Relaxed structures: P63mc MoN(11-20) on Pnnm CuSe2(010)

2 cells of MoN(11-20) on 6 of CuSe2(010), with [1-100] along [100]; the film is strained by +0.8% and −0.6% in the plane and +0.2% along its normal. The learned potential PET-MAD placed the film on the substrate, for up to three pairs of terminations. DFT then relaxed up to 6 Å on each side of the interface, with the rest of the substrate held and the rest of the film rigid, and the same atoms of each slab alone.

The interface (24 Cu, 80 Mo, 80 N and 48 Se atoms), relaxed in r2SCAN+rVV10:
232
Lattice="0 10.012 0 -11.2114 0 0 0 0 40.32" pbc="T T F"
Se -7.483 3.913 7.228
Se -3.746 3.913 7.228
Se -0.009 3.913 7.228
Se -7.483 8.919 7.228
Se -3.746 8.919 7.228
Se -0.009 8.919 7.228
Cu -9.351 2.552 8.14
Cu -5.614 2.552 8.14
Cu -1.877 2.552 8.14
Cu -9.351 7.558 8.14
Cu -5.614 7.558 8.14
Cu -1.877 7.558 8.14
Se -7.48 0.889 8.501
Se -3.743 0.889 8.501
Se -0.006 0.889 8.501
Se -7.48 5.895 8.501
Se -3.743 5.895 8.501
Se -0.006 5.895 8.501
Se -9.348 3.469 10.42
Se -5.611 3.469 10.42
Se -1.874 3.469 10.42
Se -9.348 8.475 10.42
Se -5.611 8.475 10.42
Se -1.874 8.475 10.42
Cu -7.481 0.02 11.052
Cu -3.744 0.02 11.052
Cu -0.006 0.02 11.052
Cu -7.481 5.026 11.052
Cu -3.744 5.026 11.052
Cu -0.006 5.026 11.052
Se -9.347 1.563 11.782
Se -5.609 1.563 11.782
Se -1.872 1.563 11.782
Se -9.347 6.569 11.782
Se -5.609 6.569 11.782
Se -1.872 6.569 11.782
Se -3.738 3.979 13.505
Se -11.199 4.052 13.515
Se -7.466 4.062 13.533
Se -3.735 8.984 13.504
Se -11.196 9.057 13.509
Se -7.463 9.067 13.536
Cu -9.332 2.535 14.175
Cu -1.857 2.487 14.207
Cu -9.332 7.543 14.177
Cu -1.855 7.49 14.205
Cu -5.597 2.511 14.255
Cu -5.592 7.514 14.256
Se -3.717 0.87 14.875
Se -11.181 0.962 14.878
Se -7.474 0.983 14.89
Se -3.722 5.875 14.878
Se -11.183 5.968 14.884
Se -7.475 5.991 14.885
Se -1.892 3.213 16.726
Se -1.866 8.218 16.715
Se -5.626 3.311 16.787
Se -9.32 3.573 16.761
Se -5.599 8.313 16.8
Se -9.296 8.57 16.758
Cu -3.713 4.771 17.041
Cu -0.092 4.804 16.989
Cu -3.684 9.774 17.032
Cu -0.058 9.818 16.984
Cu -7.439 4.983 17.083
Cu -7.413 9.972 17.084
Se -5.519 1.194 17.949
Se -1.801 1.142 18.02
Se -5.538 6.194 17.966
Se -1.824 6.163 18.024
Se -9.299 1.667 18.181
Se -9.275 6.673 18.189
N -3.682 0.019 20.443
Mo -10.748 1.444 20.367
Mo -5.129 1.418 20.417
Mo -7.935 1.716 20.403
Mo -2.359 1.755 20.419
N -6.487 3.141 20.422
N -0.87 3.148 20.411
N -9.286 4.977 20.422
N -3.676 5.023 20.433
Mo -10.737 6.438 20.401
Mo -5.11 6.421 20.445
Mo -7.919 6.744 20.398
Mo -2.326 6.789 20.416
N -6.494 8.155 20.417
N -0.863 8.17 20.398
N -9.282 9.996 20.432
Mo -7.981 3.963 21.568
Mo -2.366 3.988 21.578
Mo -10.777 9.191 21.551
Mo -5.185 9.185 21.578
N -6.679 0.719 21.717
N -1.072 0.718 21.675
N -9.495 2.414 21.688
N -3.887 2.437 21.713
Mo -10.774 4.173 21.671
Mo -5.17 4.18 21.679
N -6.686 5.73 21.696
N -1.086 5.738 21.663
N -9.473 7.411 21.682
N -3.872 7.432 21.719
Mo -7.972 8.968 21.691
Mo -2.359 9 21.691
Mo -10.804 1.432 23.124
Mo -7.998 1.703 23.095
Mo -2.387 1.71 23.118
N -6.541 3.238 23.137
N -0.927 3.241 23.133
N -9.277 4.896 23.126
N -3.673 4.909 23.14
Mo -10.793 6.442 23.084
Mo -5.187 6.449 23.146
Mo -7.992 6.691 23.144
N -6.476 8.237 23.135
N -0.855 8.242 23.125
N -9.341 9.914 23.138
N -3.733 9.927 23.148
Mo -5.196 1.44 23.183
Mo -2.384 6.704 23.18
N -1.095 0.73 24.549
Mo -10.785 4.209 24.501
Mo -5.184 4.206 24.505
N -9.531 7.407 24.54
Mo -7.986 8.935 24.508
Mo -2.377 8.942 24.498
N -6.719 0.723 24.565
N -9.481 2.401 24.553
N -3.864 2.411 24.575
Mo -7.981 3.933 24.617
Mo -2.373 3.938 24.616
N -6.693 5.729 24.571
N -1.067 5.736 24.554
N -3.917 7.423 24.567
Mo -10.781 9.212 24.612
Mo -5.18 9.21 24.608
Mo -10.803 1.421 25.942
Mo -5.198 1.421 25.942
Mo -8.053 6.717 25.935
Mo -2.447 6.717 25.935
Mo -8.001 1.704 26.008
Mo -2.395 1.704 26.008
N -6.439 3.215 25.973
N -0.833 3.215 25.973
N -9.333 4.919 25.971
N -3.727 4.919 25.971
Mo -10.857 6.42 26.013
Mo -5.251 6.42 26.013
N -6.534 8.216 25.975
N -0.928 8.216 25.975
N -9.24 9.922 25.974
N -3.634 9.922 25.974
N -6.674 0.717 27.417
N -1.068 0.717 27.417
N -9.528 2.411 27.417
N -3.923 2.411 27.417
Mo -7.962 3.925 27.355
Mo -2.356 3.925 27.355
N -6.723 5.72 27.406
N -1.117 5.72 27.406
N -9.479 7.414 27.403
N -3.873 7.414 27.403
Mo -10.755 9.216 27.354
Mo -5.149 9.216 27.354
Mo -10.766 4.205 27.466
Mo -5.16 4.205 27.466
Mo -7.95 8.925 27.463
Mo -2.344 8.925 27.463
Mo -8.015 1.7 28.811
Mo -2.409 1.7 28.811
N -6.524 3.224 28.835
N -0.918 3.224 28.835
N -9.273 4.907 28.836
N -3.667 4.907 28.836
Mo -10.812 6.428 28.813
Mo -5.206 6.428 28.813
N -6.464 8.226 28.843
N -0.858 8.226 28.843
N -9.322 9.913 28.84
N -3.716 9.913 28.84
Mo -10.816 1.44 28.921
Mo -5.21 1.44 28.921
Mo -8.008 6.697 28.91
Mo -2.402 6.697 28.91
Mo -7.973 3.949 30.249
Mo -2.367 3.949 30.249
Mo -10.773 4.172 30.216
Mo -5.167 4.172 30.216
Mo -7.978 8.954 30.232
Mo -2.372 8.954 30.232
N -6.709 0.725 30.294
N -1.103 0.725 30.294
N -9.444 2.394 30.286
N -3.839 2.394 30.286
N -6.648 5.727 30.279
N -1.042 5.727 30.279
N -9.52 7.402 30.296
N -3.914 7.402 30.296
Mo -10.783 9.19 30.268
Mo -5.177 9.19 30.268
Mo -10.8 1.497 31.699
Mo -5.195 1.497 31.699
N -6.521 3.19 31.67
N -0.916 3.19 31.67
N -9.333 4.939 31.666
N -3.727 4.939 31.666
Mo -7.995 6.64 31.694
Mo -2.39 6.64 31.694
N -6.514 8.201 31.691
N -0.909 8.201 31.691
N -9.309 9.936 31.686
N -3.703 9.936 31.686
Mo -7.98 1.61 31.914
Mo -2.374 1.61 31.914
Mo -10.773 6.518 31.941
Mo -5.167 6.518 31.941
Mo -7.994 4.012 32.874
Mo -2.389 4.012 32.874
Mo -10.799 4.117 32.888
Mo -5.193 4.117 32.888
Mo -8.02 8.972 32.906
Mo -2.415 8.972 32.906
Mo -10.824 9.173 32.896
Mo -5.218 9.173 32.896
N -6.634 0.588 33.091
N -1.028 0.588 33.091
N -9.439 2.549 33.099
N -3.833 2.549 33.099
N -6.64 5.583 33.096
N -1.034 5.583 33.096
N -9.429 7.533 33.098
N -3.823 7.533 33.098

The strained slab of P63mc MoN(11-20) alone (80 Mo and 80 N atoms), relaxed in r2SCAN+rVV10:
160
Lattice="0 10.012 0 -11.2114 0 0 0 0 25.92" pbc="T T F"
N -6.477 3.079 6.641
N -0.871 3.079 6.64
N -9.267 4.994 6.615
N -3.661 4.994 6.615
N -6.461 8.085 6.611
N -0.855 8.085 6.611
N -9.274 10.002 6.631
N -3.669 10.002 6.631
Mo -10.703 1.357 6.744
Mo -5.098 1.357 6.744
Mo -7.898 1.698 6.752
Mo -2.293 1.698 6.752
Mo -10.675 6.361 6.764
Mo -5.069 6.361 6.765
Mo -7.867 6.733 6.758
Mo -2.261 6.733 6.758
Mo -7.965 3.969 7.787
Mo -2.359 3.969 7.787
Mo -10.756 9.118 7.795
Mo -5.15 9.118 7.795
N -6.676 5.659 7.946
N -1.07 5.659 7.946
N -6.654 0.647 7.97
N -1.048 0.647 7.97
N -9.475 2.422 7.96
N -3.869 2.422 7.96
Mo -10.756 4.102 7.953
Mo -5.15 4.102 7.953
N -9.463 7.418 7.956
N -3.857 7.418 7.956
Mo -7.942 8.973 7.96
Mo -2.336 8.973 7.96
Mo -10.788 1.404 9.377
Mo -5.183 1.404 9.377
Mo -7.982 1.665 9.354
Mo -2.377 1.665 9.354
N -6.519 3.2 9.387
N -0.914 3.2 9.387
N -9.245 4.867 9.371
N -3.639 4.867 9.371
Mo -10.777 6.411 9.351
Mo -5.171 6.411 9.351
Mo -7.976 6.662 9.387
Mo -2.37 6.662 9.387
N -6.435 8.206 9.374
N -0.829 8.206 9.374
N -9.318 9.884 9.389
N -3.712 9.884 9.389
Mo -10.77 4.174 10.744
Mo -5.164 4.174 10.744
Mo -7.966 8.906 10.736
Mo -2.36 8.906 10.736
N -6.68 0.712 10.811
N -1.075 0.712 10.811
N -9.451 2.36 10.822
N -3.846 2.36 10.822
N -6.658 5.708 10.815
N -1.053 5.709 10.815
N -9.497 7.367 10.806
N -3.891 7.367 10.806
Mo -7.963 3.901 10.874
Mo -2.358 3.901 10.874
Mo -10.765 9.186 10.871
Mo -5.16 9.186 10.871
Mo -10.782 1.387 12.211
Mo -5.176 1.387 12.211
N -6.418 3.181 12.242
N -0.812 3.181 12.242
N -9.311 4.885 12.24
N -3.706 4.885 12.24
Mo -8.031 6.683 12.204
Mo -2.426 6.683 12.204
N -6.512 8.181 12.244
N -0.906 8.181 12.244
N -9.219 9.888 12.243
N -3.613 9.888 12.243
Mo -7.979 1.67 12.277
Mo -2.373 1.67 12.277
Mo -10.835 6.386 12.282
Mo -5.23 6.386 12.282
Mo -7.941 3.891 13.624
Mo -2.335 3.891 13.624
Mo -10.733 9.181 13.623
Mo -5.128 9.181 13.623
N -6.653 0.683 13.686
N -1.047 0.683 13.686
N -9.507 2.377 13.686
N -3.901 2.377 13.686
Mo -10.744 4.17 13.735
Mo -5.139 4.17 13.735
N -6.701 5.686 13.675
N -1.096 5.686 13.675
N -9.458 7.38 13.672
N -3.852 7.38 13.672
Mo -7.929 8.891 13.732
Mo -2.323 8.891 13.732
Mo -7.993 1.666 15.08
Mo -2.388 1.666 15.08
N -6.503 3.19 15.104
N -0.897 3.19 15.104
N -9.251 4.873 15.105
N -3.645 4.873 15.105
Mo -10.791 6.394 15.082
Mo -5.185 6.394 15.082
N -6.442 8.192 15.112
N -0.837 8.192 15.112
N -9.3 9.879 15.109
N -3.695 9.879 15.109
Mo -10.795 1.406 15.19
Mo -5.189 1.406 15.19
Mo -7.987 6.663 15.18
Mo -2.381 6.663 15.18
Mo -7.951 3.915 16.518
Mo -2.346 3.915 16.518
Mo -10.752 4.138 16.486
Mo -5.146 4.138 16.486
N -6.626 5.693 16.548
N -1.02 5.693 16.548
Mo -7.956 8.92 16.501
Mo -2.35 8.92 16.501
Mo -10.761 9.156 16.537
Mo -5.155 9.156 16.537
N -6.687 0.691 16.563
N -1.082 0.691 16.563
N -9.423 2.36 16.555
N -3.817 2.36 16.555
N -9.498 7.368 16.566
N -3.892 7.368 16.566
N -6.5 3.155 17.939
N -0.894 3.155 17.939
N -9.312 4.905 17.935
N -3.706 4.905 17.935
Mo -10.779 1.462 17.968
Mo -5.173 1.462 17.968
Mo -7.974 6.606 17.963
Mo -2.369 6.606 17.963
N -6.493 8.167 17.96
N -0.887 8.167 17.96
N -9.287 9.902 17.955
N -3.682 9.902 17.955
Mo -7.959 1.576 18.183
Mo -2.353 1.576 18.183
Mo -10.752 6.484 18.21
Mo -5.146 6.484 18.21
Mo -7.973 3.978 19.143
Mo -2.367 3.978 19.143
Mo -10.777 4.082 19.157
Mo -5.172 4.082 19.157
Mo -7.999 8.938 19.175
Mo -2.393 8.938 19.175
Mo -10.802 9.139 19.165
Mo -5.197 9.139 19.165
N -6.612 0.554 19.36
N -1.007 0.554 19.36
N -9.418 2.515 19.368
N -3.812 2.515 19.368
N -6.618 5.549 19.365
N -1.013 5.549 19.365
N -9.408 7.499 19.367
N -3.802 7.499 19.367
